Relaxed point defects in AsB3P2 (P3m1)

Each is one defect in a periodic cell, named by the atoms that it adds and removes. Nearby atoms may have rearranged, and its site needn't be the most stable one. Unless it was free, the lattice is the bulk crystal's, which may come from another functional.

One interstitial H atom (As18B54HP36, charge +1), loosely relaxed in r2SCAN:
109
Lattice="9.7524 0 0 4.8762 8.4458 0 0 0 16.1739" pbc="T T T"
As 3.243 1.878 0.035
As 6.469 1.883 0.01
As 9.654 2.006 0.04
As 4.869 4.671 0.008
As 8.123 4.687 0.02
As 11.401 4.724 0.009
As 6.571 7.377 0.029
As 9.791 7.511 0.01
As 13.04 7.53 0.013
B 3.253 1.881 2.096
B 6.501 1.883 2.083
B 9.75 1.899 2.102
B 4.882 4.691 2.082
B 8.133 4.696 2.095
B 11.385 4.703 2.084
B 6.519 7.499 2.095
B 9.765 7.51 2.084
B 13.02 7.517 2.085
As 1.63 0.943 2.8
As 4.884 0.942 2.814
As 8.127 0.947 2.814
As 3.257 3.763 2.813
As 6.508 3.759 2.815
As 9.764 3.774 2.826
As 4.885 6.568 2.812
As 8.147 6.573 2.822
As 11.394 6.58 2.812
B 1.631 0.944 4.904
B 4.885 0.946 4.908
B 8.137 0.949 4.909
B 3.261 3.761 4.908
B 6.513 3.761 4.909
B 9.766 3.765 4.916
B 4.889 6.575 4.908
B 8.142 6.577 4.914
B 11.392 6.579 4.908
P 3.256 1.881 5.544
P 6.508 1.882 5.548
P 9.759 1.883 5.547
P 4.884 4.696 5.547
P 6.51 7.511 5.546
P 9.763 7.514 5.549
P 13.013 7.514 5.546
P 8.135 4.698 5.55
P 11.388 4.7 5.55
B 3.257 1.88 7.532
B 6.509 1.882 7.533
B 9.76 1.881 7.534
B 4.884 4.696 7.533
B 8.134 4.696 7.535
B 11.387 4.698 7.535
B 6.51 7.512 7.533
B 9.762 7.512 7.534
B 13.012 7.513 7.533
P 1.636 0.945 8.187
P 4.886 0.946 8.186
P 8.137 0.946 8.187
P 3.262 3.76 8.187
P 6.512 3.76 8.188
P 9.764 3.761 8.188
P 4.887 6.576 8.187
P 8.139 6.576 8.187
P 11.391 6.577 8.188
B 1.635 0.944 10.173
B 4.887 0.945 10.171
B 8.137 0.946 10.173
B 3.261 3.761 10.171
B 6.512 3.76 10.172
B 9.765 3.762 10.172
B 4.888 6.574 10.172
B 8.141 6.575 10.171
B 11.393 6.578 10.172
P 3.258 1.88 10.823
P 6.508 1.881 10.826
P 9.759 1.883 10.824
P 4.884 4.695 10.826
P 8.134 4.695 10.821
P 11.388 4.7 10.824
P 6.511 7.508 10.822
P 9.764 7.512 10.824
P 13.015 7.514 10.828
B 3.26 1.881 12.809
B 6.504 1.883 12.811
B 9.754 1.884 12.812
B 4.883 4.691 12.811
B 8.133 4.694 12.804
B 11.389 4.7 12.807
B 6.511 7.499 12.808
B 9.766 7.511 12.807
B 13.015 7.514 12.815
P 1.631 0.937 13.437
P 4.881 0.943 13.466
P 8.131 0.952 13.466
P 3.258 3.756 13.466
P 6.511 3.759 13.467
P 9.765 3.77 13.45
P 4.89 6.567 13.466
P 8.149 6.569 13.451
P 11.397 6.58 13.466
B 1.661 0.932 15.385
B 4.852 0.937 15.429
B 8.104 0.971 15.432
B 3.241 3.742 15.429
B 6.502 3.754 15.43
B 9.785 3.819 15.403
B 4.897 6.545 15.432
B 8.203 6.555 15.405
B 11.421 6.595 15.429
H 0.655 0.424 15.872

One interstitial H atom (As18B54HP36, atomic moments summing to 0.6 μB), relaxed in r2SCAN:
109
Lattice="9.7524 0 0 4.8762 8.4458 0 0 0 16.1739" pbc="T T T"
As 3.244 1.894 0.007
As 9.742 1.884 -0.001
As 8.121 4.693 0.001
As 6.493 7.512 0.009
As 9.754 7.508 0.008
B 3.247 1.886 2.077
B 6.497 1.884 2.072
B 9.747 1.884 2.073
B 4.872 4.7 2.071
B 8.124 4.698 2.074
B 11.373 4.699 2.072
B 6.498 7.513 2.079
B 9.749 7.513 2.079
B 12.999 7.513 2.073
As 1.623 0.948 2.8
As 4.875 0.948 2.799
As 8.125 0.946 2.797
As 3.25 3.764 2.798
As 6.499 3.763 2.797
As 9.751 3.762 2.8
As 4.874 6.577 2.801
As 8.126 6.576 2.803
As 11.376 6.576 2.801
B 1.625 0.949 4.896
B 4.876 0.949 4.895
B 8.127 0.948 4.894
B 3.251 3.765 4.894
B 6.501 3.763 4.894
B 9.753 3.764 4.896
B 4.876 6.58 4.896
B 8.127 6.579 4.898
B 11.378 6.579 4.896
P 3.248 1.885 5.535
P 6.499 1.885 5.535
P 9.749 1.884 5.536
P 4.873 4.7 5.535
P 8.124 4.699 5.536
P 11.376 4.7 5.535
P 6.498 7.515 5.537
P 9.75 7.516 5.536
P 13 7.515 5.536
B 3.248 1.884 7.522
B 6.498 1.884 7.523
B 9.75 1.884 7.523
B 4.873 4.7 7.522
B 8.124 4.7 7.524
B 11.375 4.7 7.522
B 6.499 7.515 7.524
B 9.749 7.515 7.523
B 13.001 7.514 7.523
P 1.626 0.949 8.18
P 4.876 0.949 8.18
P 8.127 0.948 8.179
P 3.251 3.764 8.178
P 6.501 3.764 8.179
P 9.753 3.764 8.179
P 4.877 6.579 8.18
P 8.127 6.579 8.181
P 11.378 6.579 8.179
B 1.626 0.949 10.166
B 4.877 0.949 10.166
B 8.128 0.949 10.164
B 3.252 3.766 10.163
B 6.503 3.764 10.164
B 9.754 3.764 10.165
B 4.878 6.58 10.165
B 8.128 6.579 10.167
B 11.381 6.579 10.164
P 3.249 1.888 10.818
P 6.501 1.885 10.821
P 9.75 1.884 10.822
P 4.875 4.7 10.821
P 8.125 4.7 10.822
P 11.376 4.7 10.822
P 6.499 7.515 10.822
P 9.753 7.514 10.819
P 13.002 7.516 10.822
B 3.253 1.894 12.798
B 6.512 1.891 12.804
B 9.743 1.888 12.806
B 4.876 4.702 12.807
B 8.125 4.693 12.806
B 11.375 4.7 12.808
B 6.493 7.511 12.803
B 9.76 7.514 12.799
B 13.003 7.516 12.808
P 1.633 0.946 13.468
P 4.878 0.95 13.459
P 8.129 0.951 13.464
P 3.253 3.767 13.463
P 6.504 3.765 13.464
P 9.754 3.764 13.468
P 4.877 6.579 13.466
P 8.129 6.585 13.468
P 11.382 6.58 13.465
H 3.284 0.041 14.351
B 1.622 0.949 15.439
B 4.863 0.941 15.427
B 8.122 0.948 15.429
B 3.249 3.767 15.429
B 6.499 3.76 15.429
B 9.75 3.762 15.432
B 4.874 6.578 15.431
B 8.125 6.576 15.439
B 11.379 6.578 15.43
As 6.497 1.883 16.171
As 4.873 4.699 16.171
As 11.373 4.7 16.172
As 13 7.516 16.172

One interstitial H atom (As38B114HP76, charge -1), relaxed in r2SCAN:
229
Lattice="11.3778 8.4458 0 -1.6254 14.0763 0 3.2508 0 16.1739" pbc="T T T"
As 0 1.878 0.002
As 1.624 4.692 0.002
As 4.875 4.694 0.001
As 0.001 7.506 0.003
As 3.25 7.508 0.002
As 6.502 7.51 0.002
As 9.751 7.507 0.002
As 1.624 10.321 0.004
As 4.876 10.324 0.002
As 8.127 10.325 -0.002
As -0.001 13.139 0.002
As 3.249 13.138 0.003
As 6.5 13.139 0.002
As 9.75 13.139 0.003
As 1.627 15.955 0
As 4.874 15.953 0.003
As 8.126 15.954 0.002
As 6.499 18.77 0.002
As 9.752 18.767 0
B 1.623 4.691 2.075
B 4.876 4.695 2.076
B 0.002 7.506 2.077
B 3.25 7.509 2.076
B 6.503 7.508 2.075
B 9.75 7.507 2.074
B 1.623 10.325 2.076
B 4.874 10.324 2.076
B 8.125 10.325 2.069
B 11.378 10.325 2.074
B 0.001 13.138 2.074
B 3.247 13.137 2.076
B 6.5 13.138 2.076
B 9.754 13.137 2.076
B 1.629 15.956 2.07
B 4.877 15.954 2.076
B 8.128 15.953 2.076
B 6.501 18.772 2.075
B 9.752 18.767 2.07
As 1.631 0.941 2.799
As 3.251 3.754 2.806
As 1.628 6.566 2.808
As 4.877 6.57 2.807
As 8.127 6.569 2.813
As 0 9.382 2.806
As 3.248 9.384 2.807
As 6.501 9.385 2.804
As 9.748 9.387 2.8
As 1.624 12.199 2.814
As 4.874 12.2 2.806
As 8.126 12.199 2.805
As 11.377 12.199 2.813
As 3.253 15.014 2.806
As 6.502 15.014 2.806
As 9.754 15.012 2.807
As 4.877 17.83 2.806
As 8.126 17.828 2.805
As 9.752 20.64 2.801
B 1.645 0.95 4.885
B 3.256 3.757 4.902
B 1.629 6.561 4.904
B 4.879 6.574 4.903
B 8.14 6.579 4.906
B 0 9.376 4.902
B 3.244 9.385 4.903
B 6.494 9.387 4.902
B 9.735 9.394 4.886
B 1.609 12.206 4.906
B 4.872 12.203 4.903
B 8.126 12.201 4.902
B 11.379 12.182 4.905
B 3.258 15.012 4.903
B 6.502 15.013 4.902
B 9.752 15.008 4.903
B 4.882 17.83 4.903
B 8.123 17.824 4.901
B 9.753 20.623 4.886
P 3.26 1.881 5.538
P 1.622 4.686 5.54
P 4.88 4.697 5.54
P 3.25 7.507 5.541
P 6.507 7.51 5.54
P 1.62 10.331 5.539
P 4.868 10.324 5.54
P 8.119 10.326 5.538
P 3.24 13.135 5.54
P 6.501 13.138 5.54
P 9.76 13.132 5.539
P 11.379 15.948 5.54
P 4.879 15.953 5.541
P 8.124 15.953 5.54
P 6.504 18.778 5.54
P 9.75 18.759 5.537
P 9.8 7.535 5.567
P 11.377 10.269 5.563
P -0.05 13.167 5.564
H 11.38 8.445 6.333
B 3.258 1.881 7.527
B 1.627 4.694 7.527
B 4.878 4.695 7.527
B 3.25 7.507 7.527
B 6.496 7.508 7.528
B 9.757 7.51 7.528
B 1.624 10.321 7.527
B 4.87 10.324 7.527
B 8.118 10.325 7.527
B 11.376 10.315 7.527
B 3.251 13.136 7.527
B 6.502 13.138 7.527
B 9.753 13.139 7.528
B 11.377 15.95 7.527
B 4.877 15.951 7.527
B 8.123 15.953 7.527
B 6.499 18.767 7.528
B 9.751 18.76 7.527
B 11.369 21.588 7.527
P 1.631 0.941 8.18
P 3.253 3.756 8.183
P 6.502 3.75 8.182
P 1.628 6.567 8.182
P 4.873 6.57 8.183
P 8.117 6.565 8.187
P 3.247 9.382 8.182
P 6.495 9.384 8.183
P 9.746 9.386 8.181
P 1.63 12.194 8.187
P 4.877 12.201 8.182
P 8.127 12.2 8.183
P 11.379 12.205 8.187
P 3.254 15.011 8.183
P 6.501 15.012 8.184
P 9.749 15.012 8.182
P 8.124 17.826 8.183
P 11.378 17.824 8.183
P 9.752 20.637 8.182
B 3.251 3.754 10.168
B 6.501 3.752 10.167
B 1.625 6.568 10.167
B 4.875 6.568 10.167
B 8.122 6.566 10.169
B 3.249 9.383 10.167
B 6.5 9.383 10.167
B 9.749 9.385 10.165
B 13.007 9.386 10.164
B 1.629 12.196 10.168
B 4.876 12.198 10.167
B 8.127 12.199 10.167
B 11.378 12.203 10.168
B 3.251 15.013 10.167
B 6.501 15.013 10.168
B 9.752 15.014 10.167
B 8.126 17.829 10.167
B 11.378 17.828 10.168
B 9.752 20.641 10.166
P 3.25 1.877 10.825
P 4.876 4.693 10.825
P 8.125 4.692 10.827
P 3.249 7.508 10.825
P 6.5 7.507 10.827
P 9.751 7.507 10.824
P 1.624 10.323 10.827
P 4.874 10.323 10.825
P 8.125 10.322 10.825
P 11.377 10.323 10.824
P 3.25 13.137 10.827
P 6.501 13.137 10.826
P 9.752 13.138 10.827
P 13.002 13.139 10.827
P 4.875 15.953 10.825
P 8.126 15.954 10.825
P 11.376 15.953 10.825
P 9.751 18.768 10.826
P 11.377 21.585 10.824
B 3.251 1.877 12.808
B 4.875 4.692 12.809
B 8.125 4.691 12.809
B 3.25 7.507 12.809
B 6.5 7.508 12.81
B 9.751 7.507 12.808
B 1.624 10.321 12.809
B 4.875 10.322 12.809
B 8.126 10.323 12.808
B 11.377 10.323 12.807
B 3.251 13.137 12.81
B 6.501 13.137 12.809
B 9.751 13.138 12.809
B 13.003 13.139 12.81
B 4.875 15.952 12.809
B 8.125 15.952 12.809
B 11.377 15.952 12.809
B 9.751 18.767 12.809
B 11.377 21.583 12.807
P 3.25 3.752 13.469
P 6.501 3.752 13.468
P 4.876 6.568 13.468
P 8.127 6.568 13.467
P 11.377 6.568 13.467
P 3.25 9.382 13.468
P 6.501 9.383 13.469
P 9.752 9.383 13.467
P 13.003 9.382 13.466
P 1.625 12.198 13.467
P 4.876 12.198 13.469
P 8.127 12.198 13.468
P 11.377 12.199 13.467
P 3.25 15.013 13.468
P 6.501 15.013 13.467
P 9.751 15.013 13.468
P 13.003 15.014 13.469
P 8.126 17.828 13.468
P 11.377 17.828 13.468
B 3.25 3.754 15.432
B 6.501 3.754 15.431
B 4.877 6.567 15.432
B 8.128 6.57 15.432
B 11.377 6.568 15.431
B 3.251 9.381 15.432
B 6.502 9.384 15.432
B 9.753 9.385 15.43
B 13.004 9.383 15.43
B 4.876 12.197 15.432
B 8.126 12.2 15.432
B 11.377 12.2 15.43
B 3.251 15.015 15.431
B 6.501 15.013 15.431
B 9.752 15.015 15.433
B 13.003 15.015 15.433
B 8.126 17.829 15.432
B 11.377 17.829 15.431
B 13.003 20.644 15.431
